Relaxed structures from a DFT study of these cases:
- a Si dangling bond (backed by three C) with N in place of the Si near the interface of Al2O3 on 4H-SiC(0001)
- a Si dangling bond (backed by three C) near the interface of Al2O3 on 4H-SiC(0001)

They can include metastable forms and reference structures, such as a clean host or a free molecule. Learned potentials proposed many of the starting structures, and made any amorphous part.

A periodic cell (Al50C75H3NO81Si74), relaxed in r2SCAN:
284
Lattice="11.0974 0 0 -0.4268 11.0892 0 0.2194 0.2714 24.2736" pbc="T T T"
C 8.165 0.784 0.119
C 10.313 3.067 0.217
C 7.301 3.735 0.21
C 4.269 4.427 0.173
C 6.471 6.644 0.222
C 0.425 8.194 0.204
C 5.572 9.616 0.178
C 0.044 0.077 0.29
C 5.162 1.505 0.312
C 3.417 7.501 0.278
C 8.664 8.9 0.258
C 2.575 10.464 0.283
C 2.201 2.324 0.373
C 1.28 5.223 0.373
C 9.446 5.968 0.423
Si 6.472 0.253 0.802
Si 8.593 2.509 0.788
Si 5.595 3.259 0.84
Si 4.727 6.178 0.765
Si 6.878 8.388 0.79
Si 0.446 1.828 0.878
Si 7.717 5.438 0.901
Si 1.69 7.004 0.866
Si 3.91 9.195 0.901
Si 0.86 9.884 0.881
Si 8.986 10.67 0.853
Si 3.479 1.061 0.979
Si 2.626 4.044 0.998
Si 10.691 4.729 1.048
Si 9.901 7.687 0.986
C 6.456 0.287 2.724
C 8.586 2.512 2.721
C 5.59 3.26 2.749
C 4.723 6.215 2.708
C 6.893 8.428 2.714
C 3.462 1.049 2.823
C 0.479 1.794 2.773
C 2.607 4.016 2.844
C 7.719 5.461 2.788
C 1.738 6.957 2.775
C 9.869 7.696 2.841
C 3.878 9.194 2.777
C 0.901 9.914 2.773
C 9.009 10.656 2.752
C 10.704 4.732 2.878
Si 1.745 0.547 3.411
Si 9.854 1.293 3.387
Si 6.88 2.019 3.365
Si 3.901 2.78 3.435
Si 8.984 4.225 3.431
Si 6.005 4.987 3.389
Si 3.034 5.75 3.417
Si 8.147 7.194 3.409
Si 5.173 7.938 3.362
Si 2.174 8.682 3.412
Si 10.286 9.431 3.417
Si 7.303 10.152 3.378
Si 4.331 10.901 3.413
Si 0.899 3.504 3.453
Si 0.048 6.469 3.461
C 1.749 0.548 5.296
C 9.856 1.294 5.285
C 6.871 2.023 5.277
C 3.891 2.771 5.319
C 0.902 3.505 5.325
C 8.996 4.238 5.318
C 6.009 4.989 5.29
C 3.033 5.736 5.314
C 0.047 6.465 5.338
C 8.147 7.203 5.303
C 5.166 7.941 5.277
C 2.176 8.682 5.308
C 10.287 9.432 5.306
C 7.298 10.155 5.283
C 4.314 10.9 5.302
Si 6.447 0.299 5.919
Si 3.455 1.042 5.928
Si 0.469 1.777 5.912
Si 8.571 2.514 5.927
Si 5.603 3.263 5.925
Si 2.608 4.004 5.942
Si 10.71 4.733 5.946
Si 7.718 5.479 5.928
Si 4.74 6.222 5.933
Si 9.856 7.703 5.933
Si 6.869 8.435 5.926
Si 3.888 9.173 5.927
Si 0.897 9.915 5.934
Si 9.002 10.66 5.921
Si 1.753 6.96 5.951
C 6.432 0.298 7.808
C 3.446 1.046 7.812
C 0.472 1.778 7.775
C 8.572 2.515 7.819
C 5.607 3.267 7.815
C 2.603 3.997 7.83
C 10.714 4.729 7.829
C 7.73 5.483 7.811
C 4.741 6.218 7.826
C 1.75 6.956 7.838
C 9.859 7.705 7.811
C 6.867 8.435 7.819
C 3.881 9.175 7.825
C 0.897 9.915 7.821
C 9.002 10.665 7.809
Si 8.13 0.79 8.443
Si 5.153 1.541 8.432
Si 2.148 2.267 8.447
Si 10.3 2.98 8.43
Si 9.438 5.979 8.448
Si 8.579 8.938 8.444
Si 10.722 11.17 8.431
Si 7.316 3.771 8.461
Si 4.314 4.485 8.45
Si 1.324 5.227 8.464
Si 6.455 6.704 8.466
Si 3.459 7.45 8.464
Si 0.464 8.193 8.458
Si 5.589 9.662 8.467
Si 2.6 10.415 8.458
C 0.098 0.273 10.338
C 8.09 0.781 10.34
C 5.107 1.558 10.306
C 10.432 2.829 10.329
C 4.293 4.446 10.349
C 9.473 5.967 10.32
C 8.605 8.966 10.324
C 1.942 2.213 10.382
C 7.361 3.774 10.382
C 1.325 5.229 10.371
C 6.464 6.694 10.357
C 3.451 7.445 10.363
C 0.468 8.225 10.356
C 5.578 9.656 10.377
C 2.603 10.423 10.365
N 0.45 1.771 10.773
Si 8.614 2.464 10.912
Si 5.621 3.252 10.934
Si 9.019 10.719 10.916
Si 6.369 0.301 10.985
Si 3.39 1.066 10.979
Si 2.546 3.965 10.972
Si 10.727 4.671 10.951
Si 7.797 5.529 11.044
Si 4.743 6.201 10.958
Si 1.74 6.951 10.976
Si 9.867 7.719 10.97
Si 6.881 8.434 11.008
Si 3.871 9.166 10.971
Si 0.894 9.971 10.976
O 10.593 4.67 12.531
H 4.71 6.173 12.45
O 9.085 10.748 12.548
O 6.167 0.365 12.62
O 3.598 1.154 12.65
O 8.451 2.425 12.57
O 5.607 3.187 12.606
O 2.747 4.006 12.648
O 1.821 6.895 12.639
O 9.755 7.896 12.624
O 6.921 8.292 12.606
O 3.748 9.261 12.624
O 0.884 9.727 12.617
O 8.011 5.701 12.675
Al 4.241 10.84 13.492
Al 3.997 2.892 13.572
Al 8.126 7.43 13.562
Al 9.582 1.055 13.745
Al 6.909 2.347 13.749
Al 9.373 4.096 13.657
Al 2.013 8.497 13.683
Al 10.175 9.445 13.697
Al 2.557 5.43 13.936
O 10.382 2.614 14.075
O 10.495 11.133 14.415
O 7.976 1.026 14.608
O 5.13 1.93 14.635
O 7.753 3.756 14.589
O 8.703 8.919 14.619
O 2.722 10.153 14.61
O 3.941 4.396 14.729
O 2.884 7.091 14.731
O 0.475 8.756 14.776
O 2.062 1.702 14.883
Al 1.109 11.078 14.866
Al 0.725 2.816 15.04
O 1.276 4.566 14.966
O 9.774 5.213 15.052
O 5.164 10.453 15.137
O 7.638 6.82 15.239
Al 7.952 5.132 15.721
Al 6.694 11.178 15.778
Al 0.143 5.498 15.983
Al 3.834 9.617 16.073
Al 8.152 8.387 16.222
Al 4.743 1.385 16.254
Al 4.448 4.405 16.416
Al 2.846 7.169 16.49
O 10.954 2.399 16.611
O 0.98 6.895 16.635
Al 0.378 8.624 16.604
O 0.596 10.688 16.612
O 6.241 4.387 16.75
O 4.538 8.005 16.823
O 6.405 1.385 16.891
O 2.319 8.889 16.854
O 7.37 10.014 16.902
O 3.481 11.125 17.031
O 4.06 2.787 17.138
O 9.708 8.464 17.15
O 8.891 5.067 17.315
O 3.26 5.541 17.267
Al 0.235 0.956 17.552
O 0.35 4.706 17.637
Al 6.853 2.951 17.688
Al 10.04 3.574 17.742
O 7.294 7.446 17.715
Al 1.924 10.455 17.854
O 8.533 2.627 18.081
Al 5.631 7.779 18.206
O 1.848 1.117 18.368
Al 1.881 5.179 18.412
Al 8.645 6.477 18.358
O 9.661 11.226 18.535
Al 3.284 2.128 18.58
O 0.581 9.073 18.615
Al 7.12 10.313 18.683
O 5.542 9.483 18.888
Al 9.899 9.078 18.975
O 10.639 2.613 19.219
O 2.384 3.568 19.206
Al 9.152 1.462 19.393
O 6.162 3.46 19.352
O 9.823 7.24 19.419
O 2.688 10.014 19.357
O 7.37 0.814 19.55
O 4.603 1.191 19.474
O 5.359 6.459 19.514
O 8.186 9.301 19.61
O 1.693 6.444 19.68
Al 4.306 10.472 19.672
O 8.134 5.507 19.763
Al 1.781 8.425 19.829
Al 6.474 5.115 19.942
Al 1.015 2.839 20.105
Al 5.923 2.047 20.45
O 3.385 8.137 20.598
Al 9.432 6.285 20.921
O 10.205 9.701 20.946
O 1.519 1.367 21.035
Al 4.424 6.894 21.058
O 9.619 1.164 21.195
O 0.675 4.181 21.181
Al 1.503 5.814 21.425
Al 8.515 9.184 21.406
O 4.514 10.332 21.437
Al 11.156 0.263 21.483
O 1.366 9.085 21.518
O 4.424 2.558 21.601
O 3.42 5.472 21.598
O 11.02 6.843 21.733
O 8.279 7.394 21.709
O 7.206 2.339 21.788
O 6.443 5.145 21.78
O 5.727 7.881 21.853
O 9.248 4.688 22.013
Al 3.025 9.334 22.038
O 7.269 10.361 21.965
Al 2.986 1.441 22.121
Al 8.262 0.943 22.378
Al 7.655 3.956 22.518
Al -0.008 8.521 22.527
Al 5.753 9.6 22.486
Al 3.937 4.066 22.613
Al 6.881 6.785 22.568
Al 10.842 4.198 22.73
O 2.751 10.96 23.031
O 0.381 0.35 23.138
O 3.514 8.04 23.123
O 9.362 9.144 23.116
O 2.601 2.818 23.171
O 1.226 5.253 23.216
H 5.358 1.769 23.491
H 9.716 6.287 23.609

A periodic cell (Al50C75H3NO81Si74, charge +1, net moment 1 μB), relaxed in r2SCAN:
284
Lattice="11.0974 0 0 -0.4268 11.0892 0 0.2194 0.2714 24.2736" pbc="T T T"
C 8.165 0.785 0.12
C 10.312 3.068 0.219
C 7.301 3.736 0.211
C 4.269 4.428 0.174
C 6.471 6.645 0.224
C 0.425 8.195 0.205
C 5.573 9.617 0.18
C 0.044 0.078 0.291
C 5.162 1.506 0.313
C 3.417 7.502 0.281
C 8.664 8.902 0.259
C 2.576 10.465 0.285
C 2.201 2.325 0.374
C 1.279 5.223 0.372
C 9.445 5.969 0.425
Si 6.472 0.254 0.8
Si 8.592 2.51 0.785
Si 5.595 3.26 0.838
Si 4.727 6.178 0.764
Si 6.878 8.389 0.789
Si 0.445 1.829 0.876
Si 7.716 5.439 0.9
Si 1.69 7.004 0.863
Si 3.911 9.196 0.901
Si 0.86 9.884 0.879
Si 8.986 10.671 0.85
Si 3.479 1.062 0.979
Si 2.626 4.045 0.996
Si 10.69 4.729 1.046
Si 9.901 7.688 0.984
C 6.456 0.288 2.727
C 8.585 2.514 2.724
C 4.723 6.217 2.71
C 6.892 8.43 2.716
C 3.461 1.051 2.825
C 0.478 1.795 2.775
C 5.59 3.261 2.751
C 2.607 4.018 2.845
C 7.719 5.463 2.79
C 1.737 6.959 2.777
C 9.868 7.697 2.843
C 3.877 9.195 2.78
C 0.9 9.915 2.775
C 9.008 10.657 2.753
C 10.704 4.734 2.88
Si 1.744 0.548 3.405
Si 9.852 1.294 3.381
Si 6.879 2.021 3.362
Si 3.901 2.782 3.431
Si 0.898 3.507 3.448
Si 8.982 4.227 3.427
Si 6.005 4.988 3.387
Si 3.034 5.752 3.414
Si 8.146 7.196 3.406
Si 5.173 7.939 3.36
Si 2.173 8.683 3.409
Si 10.285 9.432 3.413
Si 7.302 10.153 3.376
Si 4.331 10.902 3.41
Si 0.047 6.47 3.458
C 1.748 0.549 5.297
C 9.853 1.295 5.286
C 6.87 2.025 5.281
C 3.89 2.773 5.321
C 0.901 3.509 5.326
C 8.995 4.24 5.32
C 6.008 4.991 5.293
C 3.032 5.738 5.317
C 0.045 6.467 5.34
C 8.145 7.205 5.304
C 5.165 7.943 5.279
C 2.175 8.684 5.311
C 10.285 9.434 5.308
C 7.296 10.157 5.286
C 4.313 10.902 5.304
Si 6.445 0.301 5.916
Si 3.455 1.045 5.919
Si 0.467 1.779 5.892
Si 8.57 2.518 5.92
Si 5.603 3.267 5.923
Si 2.609 4.007 5.934
Si 10.708 4.737 5.938
Si 7.716 5.481 5.926
Si 4.74 6.224 5.931
Si 1.752 6.962 5.948
Si 9.853 7.704 5.929
Si 6.867 8.435 5.924
Si 3.887 9.174 5.924
Si 0.894 9.917 5.926
Si 9 10.66 5.913
C 6.429 0.3 7.809
C 3.445 1.048 7.815
C 0.469 1.78 7.768
C 8.571 2.519 7.827
C 5.606 3.269 7.817
C 2.603 4 7.834
C 10.713 4.733 7.834
C 7.728 5.485 7.813
C 4.739 6.22 7.829
C 1.749 6.96 7.839
C 9.857 7.707 7.811
C 6.866 8.438 7.821
C 3.88 9.178 7.825
C 0.894 9.918 7.827
C 9 10.667 7.814
Si 8.122 0.79 8.44
Si 5.155 1.546 8.431
Si 2.151 2.271 8.41
Si 10.297 2.989 8.394
Si 9.432 5.985 8.446
Si 8.576 8.935 8.444
Si 10.716 11.169 8.398
Si 7.31 3.777 8.464
Si 4.317 4.489 8.452
Si 1.325 5.236 8.462
Si 6.452 6.707 8.467
Si 3.459 7.453 8.465
Si 0.46 8.192 8.457
Si 5.588 9.663 8.467
Si 2.603 10.413 8.455
C 8.077 0.779 10.337
C 5.099 1.56 10.305
C 10.453 2.809 10.338
C 9.471 5.97 10.318
C 8.607 8.97 10.325
C 0.102 0.301 10.351
C 1.923 2.213 10.386
C 7.359 3.774 10.386
C 4.289 4.446 10.353
C 1.327 5.242 10.369
C 6.464 6.693 10.359
C 3.452 7.447 10.365
C 0.465 8.232 10.354
C 5.578 9.655 10.377
C 2.607 10.418 10.36
N 0.448 1.777 10.597
Si 8.589 2.451 10.919
Si 5.613 3.25 10.95
Si 10.736 4.699 10.945
Si 8.99 10.72 10.921
Si 6.356 0.298 10.989
Si 3.398 1.047 10.979
Si 2.544 3.99 10.98
Si 4.743 6.204 10.964
Si 1.744 6.965 10.983
Si 9.867 7.724 10.976
Si 6.878 8.433 11.012
Si 3.877 9.162 10.978
Si 0.915 9.962 10.982
Si 7.795 5.53 11.051
O 10.577 4.64 12.514
H 4.71 6.171 12.456
O 9.092 10.757 12.543
O 6.163 0.37 12.62
O 3.583 1.149 12.639
O 8.442 2.425 12.568
O 5.588 3.176 12.616
O 2.732 4 12.648
O 1.817 6.902 12.64
O 9.759 7.894 12.626
O 6.925 8.293 12.607
O 3.753 9.265 12.626
O 0.885 9.728 12.613
O 8.013 5.699 12.677
Al 4.246 10.84 13.514
Al 3.961 2.866 13.596
Al 8.125 7.43 13.571
Al 9.36 4.084 13.66
Al 2.018 8.494 13.7
Al 10.189 9.431 13.715
Al 9.579 1.037 13.773
Al 6.895 2.338 13.755
O 10.389 2.599 14.049
Al 2.56 5.426 13.956
O 10.51 11.126 14.407
O 7.97 1.016 14.608
O 5.11 1.89 14.63
O 7.746 3.745 14.588
O 8.704 8.919 14.62
O 2.724 10.16 14.61
O 3.934 4.38 14.735
O 2.889 7.087 14.733
O 2.073 1.727 14.843
O 0.48 8.745 14.779
Al 1.122 11.096 14.881
Al 0.72 2.823 15.038
O 1.267 4.571 14.961
O 9.774 5.196 15.046
O 5.177 10.425 15.134
O 7.643 6.815 15.239
Al 7.944 5.124 15.728
Al 6.694 11.167 15.785
Al 0.135 5.498 15.989
Al 3.845 9.61 16.081
Al 8.154 8.384 16.229
Al 4.748 1.387 16.271
Al 4.451 4.406 16.424
Al 2.848 7.168 16.497
O 10.954 2.394 16.597
O 0.983 6.891 16.637
Al 0.383 8.62 16.615
O 0.605 10.709 16.612
O 6.248 4.383 16.746
O 4.538 7.998 16.83
O 2.319 8.891 16.847
O 6.413 1.387 16.886
O 7.375 10.01 16.907
O 3.488 11.121 17.026
O 4.065 2.788 17.144
O 9.711 8.462 17.148
O 8.901 5.069 17.311
O 3.261 5.538 17.267
Al 0.24 0.972 17.577
O 0.356 4.699 17.636
Al 6.859 2.949 17.698
Al 10.045 3.571 17.74
O 7.296 7.442 17.713
Al 1.929 10.459 17.855
O 8.54 2.628 18.087
Al 5.634 7.776 18.213
O 1.863 1.121 18.372
Al 1.884 5.178 18.417
Al 8.649 6.476 18.361
O 9.665 11.213 18.537
Al 3.293 2.135 18.595
O 0.584 9.075 18.609
Al 7.121 10.309 18.689
O 5.542 9.481 18.888
Al 9.9 9.084 18.977
O 10.663 2.585 19.195
O 2.39 3.572 19.213
Al 9.155 1.453 19.395
O 6.164 3.46 19.354
O 9.827 7.242 19.419
O 2.693 10.011 19.353
O 7.375 0.813 19.547
O 4.611 1.19 19.474
O 5.361 6.458 19.517
O 8.185 9.295 19.612
O 1.694 6.445 19.679
Al 4.308 10.469 19.677
O 8.137 5.504 19.762
Al 1.782 8.427 19.831
Al 6.476 5.116 19.946
Al 1.021 2.836 20.108
Al 5.925 2.048 20.455
O 3.384 8.137 20.602
Al 9.435 6.287 20.922
O 10.205 9.701 20.946
O 1.523 1.364 21.037
Al 4.424 6.894 21.06
O 9.624 1.168 21.194
O 0.67 4.18 21.177
Al 1.504 5.814 21.425
Al 8.515 9.183 21.407
O 4.513 10.334 21.44
Al 11.16 0.261 21.485
O 1.366 9.093 21.518
O 4.425 2.558 21.601
O 3.419 5.472 21.599
O 11.024 6.844 21.734
O 8.281 7.393 21.712
O 7.208 2.339 21.79
O 6.444 5.145 21.783
O 5.727 7.882 21.855
O 9.248 4.688 22.015
Al 3.025 9.333 22.041
O 7.271 10.362 21.966
Al 2.988 1.44 22.124
Al 8.265 0.944 22.376
Al 7.656 3.957 22.518
Al -0.007 8.523 22.525
Al 5.755 9.602 22.486
Al 3.938 4.066 22.612
Al 6.882 6.785 22.568
Al 10.841 4.195 22.728
O 2.751 10.96 23.036
O 0.381 0.355 23.141
O 3.513 8.039 23.126
O 9.363 9.146 23.118
O 2.602 2.817 23.173
O 1.225 5.249 23.216
H 5.357 1.769 23.493
H 9.716 6.287 23.611

A periodic cell (Al50C75H3NO81Si74, charge +2), relaxed in r2SCAN:
284
Lattice="11.0974 0 0 -0.4268 11.0892 0 0.2194 0.2714 24.2736" pbc="T T T"
C 8.166 0.787 0.121
C 10.312 3.07 0.22
C 7.301 3.738 0.213
C 4.271 4.43 0.175
C 6.472 6.648 0.225
C 0.425 8.196 0.205
C 5.574 9.62 0.182
C 0.044 0.078 0.292
C 5.163 1.508 0.316
C 3.418 7.504 0.282
C 8.665 8.903 0.259
C 2.576 10.466 0.285
C 2.203 2.326 0.373
C 1.279 5.224 0.372
C 9.445 5.971 0.426
Si 6.473 0.256 0.798
Si 8.592 2.512 0.782
Si 5.596 3.262 0.837
Si 4.728 6.18 0.761
Si 6.877 8.392 0.788
Si 8.984 10.673 0.85
Si 0.445 1.832 0.872
Si 7.716 5.441 0.898
Si 1.69 7.006 0.86
Si 3.911 9.198 0.9
Si 0.861 9.884 0.876
Si 3.48 1.063 0.978
Si 2.628 4.047 0.993
Si 10.69 4.732 1.043
Si 9.902 7.69 0.982
C 6.455 0.291 2.731
C 8.584 2.516 2.726
C 4.723 6.218 2.711
C 6.891 8.431 2.718
C 3.461 1.052 2.827
C 0.476 1.796 2.778
C 5.59 3.263 2.754
C 2.607 4.019 2.847
C 7.717 5.465 2.792
C 1.736 6.96 2.78
C 9.867 7.698 2.845
C 3.877 9.197 2.783
C 0.899 9.916 2.776
C 9.006 10.657 2.756
C 10.703 4.735 2.881
Si 1.744 0.548 3.399
Si 9.849 1.295 3.374
Si 6.878 2.022 3.361
Si 3.901 2.784 3.428
Si 0.899 3.51 3.441
Si 8.98 4.229 3.423
Si 6.003 4.99 3.386
Si 3.034 5.754 3.412
Si 8.144 7.197 3.404
Si 5.171 7.94 3.359
Si 2.172 8.685 3.406
Si 10.284 9.432 3.409
Si 7.299 10.154 3.374
Si 4.33 10.904 3.409
Si 0.046 6.472 3.454
C 1.747 0.55 5.3
C 9.849 1.295 5.288
C 6.869 2.027 5.287
C 3.89 2.775 5.322
C 0.9 3.511 5.329
C 8.994 4.242 5.322
C 6.006 4.992 5.295
C 3.031 5.74 5.319
C 0.044 6.47 5.342
C 8.143 7.206 5.306
C 5.162 7.943 5.28
C 2.173 8.686 5.314
C 10.283 9.435 5.309
C 7.293 10.157 5.29
C 4.311 10.903 5.306
Si 6.442 0.301 5.917
Si 3.456 1.047 5.914
Si 0.463 1.781 5.869
Si 8.567 2.522 5.913
Si 5.601 3.27 5.924
Si 2.611 4.01 5.928
Si 10.706 4.741 5.926
Si 7.711 5.484 5.925
Si 4.739 6.225 5.932
Si 1.751 6.965 5.947
Si 9.849 7.705 5.926
Si 6.863 8.434 5.924
Si 3.887 9.175 5.923
Si 0.89 9.917 5.919
Si 8.996 10.658 5.905
C 6.425 0.301 7.81
C 3.442 1.048 7.818
C 0.464 1.783 7.768
C 8.569 2.522 7.84
C 5.603 3.271 7.821
C 2.602 4.002 7.839
C 10.713 4.739 7.838
C 7.724 5.486 7.815
C 4.736 6.22 7.833
C 1.748 6.964 7.839
C 9.854 7.709 7.809
C 6.862 8.437 7.824
C 3.878 9.178 7.824
C 0.89 9.921 7.833
C 8.994 10.667 7.819
Si 10.294 3.002 8.349
Si 8.112 0.788 8.441
Si 5.155 1.548 8.433
Si 2.153 2.273 8.384
Si 9.423 5.992 8.444
Si 8.57 8.93 8.444
Si 10.706 11.167 8.366
Si 7.301 3.783 8.472
Si 4.319 4.49 8.46
Si 1.329 5.245 8.461
Si 6.448 6.707 8.472
Si 3.459 7.454 8.469
Si 0.456 8.19 8.457
Si 5.584 9.662 8.47
Si 2.605 10.409 8.454
C 8.062 0.774 10.333
C 5.09 1.559 10.305
C 9.467 5.973 10.314
C 8.605 8.969 10.324
C 0.108 0.338 10.375
C 1.89 2.205 10.395
C 10.485 2.77 10.36
C 7.351 3.771 10.393
C 4.282 4.443 10.362
C 1.329 5.252 10.366
C 6.463 6.689 10.365
C 3.453 7.447 10.369
C 0.463 8.236 10.351
C 5.577 9.651 10.381
C 2.61 10.409 10.353
N 0.438 1.777 10.556
Si 8.564 2.437 10.921
Si 10.743 4.724 10.925
Si 8.966 10.717 10.92
Si 6.342 0.294 10.992
Si 3.395 1.031 10.97
Si 5.597 3.243 10.978
Si 2.538 4.001 10.99
Si 4.74 6.204 10.975
Si 1.747 6.975 10.988
Si 9.868 7.729 10.979
Si 6.875 8.429 11.018
Si 3.88 9.159 10.99
Si 0.929 9.956 10.984
Si 7.793 5.526 11.058
O 10.556 4.584 12.482
H 4.706 6.173 12.465
O 9.105 10.766 12.534
O 6.161 0.375 12.621
O 3.553 1.131 12.619
O 8.436 2.422 12.563
O 5.558 3.152 12.636
O 1.813 6.907 12.64
O 9.766 7.892 12.625
O 6.934 8.29 12.61
O 3.751 9.27 12.634
O 0.887 9.729 12.608
O 2.701 3.988 12.652
O 8.027 5.689 12.681
Al 4.254 10.854 13.542
Al 3.856 2.799 13.648
Al 8.135 7.434 13.58
Al 9.331 4.08 13.656
Al 2.031 8.497 13.71
Al 10.214 9.427 13.725
Al 9.583 1.035 13.784
Al 6.872 2.323 13.751
O 10.378 2.602 14.049
Al 2.565 5.424 13.969
O 10.54 11.138 14.388
O 7.966 1.007 14.597
O 5.06 1.811 14.62
O 7.727 3.737 14.585
O 8.719 8.926 14.619
O 2.73 10.185 14.612
O 3.914 4.35 14.745
O 2.901 7.086 14.733
O 2.107 1.79 14.773
O 0.491 8.733 14.777
Al 1.149 11.14 14.878
Al 0.715 2.85 15.025
O 1.251 4.591 14.95
O 9.765 5.198 15.025
O 5.201 10.384 15.133
O 7.646 6.82 15.237
Al 7.93 5.123 15.727
Al 6.7 11.154 15.782
Al 0.119 5.511 15.989
Al 3.862 9.601 16.088
Al 8.162 8.389 16.232
Al 4.76 1.384 16.296
Al 4.453 4.407 16.43
Al 2.853 7.167 16.5
O 10.977 2.397 16.585
O 0.987 6.892 16.637
Al 0.395 8.621 16.614
O 0.63 10.745 16.599
O 6.254 4.385 16.742
O 4.541 7.991 16.838
O 2.324 8.894 16.836
O 6.431 1.392 16.873
O 7.389 10.011 16.909
O 3.508 11.112 17.031
O 9.723 8.468 17.14
O 4.076 2.788 17.153
O 8.911 5.072 17.298
O 3.263 5.537 17.266
Al 0.257 0.99 17.595
O 0.358 4.703 17.632
Al 6.873 2.952 17.698
Al 10.056 3.571 17.734
O 7.305 7.442 17.711
Al 1.94 10.464 17.852
O 8.555 2.63 18.086
Al 5.644 7.774 18.216
O 1.885 1.126 18.379
Al 1.885 5.182 18.416
Al 8.658 6.476 18.358
O 9.681 11.207 18.536
Al 3.306 2.145 18.611
O 0.592 9.086 18.598
Al 7.128 10.308 18.69
O 5.55 9.481 18.889
Al 9.907 9.092 18.97
O 10.689 2.565 19.174
O 2.396 3.58 19.218
O 2.702 10.007 19.348
Al 9.166 1.446 19.39
O 6.175 3.461 19.351
O 9.834 7.247 19.415
O 7.385 0.815 19.541
O 4.623 1.19 19.475
O 5.369 6.458 19.517
O 8.194 9.298 19.611
O 1.695 6.45 19.677
Al 4.315 10.468 19.677
O 8.148 5.502 19.758
Al 1.788 8.43 19.827
Al 6.486 5.117 19.945
Al 1.029 2.838 20.112
Al 5.935 2.05 20.455
O 3.388 8.137 20.605
Al 9.441 6.291 20.918
O 1.53 1.366 21.043
O 10.21 9.7 20.955
Al 4.429 6.893 21.057
O 9.633 1.173 21.191
O 0.666 4.183 21.174
Al 1.506 5.818 21.422
Al 8.518 9.184 21.405
O 4.515 10.337 21.442
Al 11.168 0.262 21.484
O 1.37 9.098 21.515
O 4.431 2.561 21.6
O 3.42 5.475 21.6
O 11.027 6.846 21.735
O 8.285 7.395 21.709
O 7.213 2.34 21.791
O 6.448 5.147 21.782
O 5.728 7.884 21.858
O 9.249 4.692 22.018
Al 3.029 9.333 22.039
O 7.275 10.365 21.966
Al 2.999 1.441 22.123
Al 8.271 0.946 22.372
Al 7.66 3.959 22.516
Al -0.006 8.528 22.517
Al 5.758 9.604 22.484
Al 3.941 4.069 22.609
Al 6.886 6.788 22.566
Al 10.842 4.199 22.726
O 2.753 10.961 23.04
O 0.374 0.352 23.145
O 3.513 8.043 23.13
O 9.361 9.146 23.122
O 2.608 2.817 23.175
O 1.226 5.248 23.217
H 5.359 1.772 23.495
H 9.714 6.29 23.612
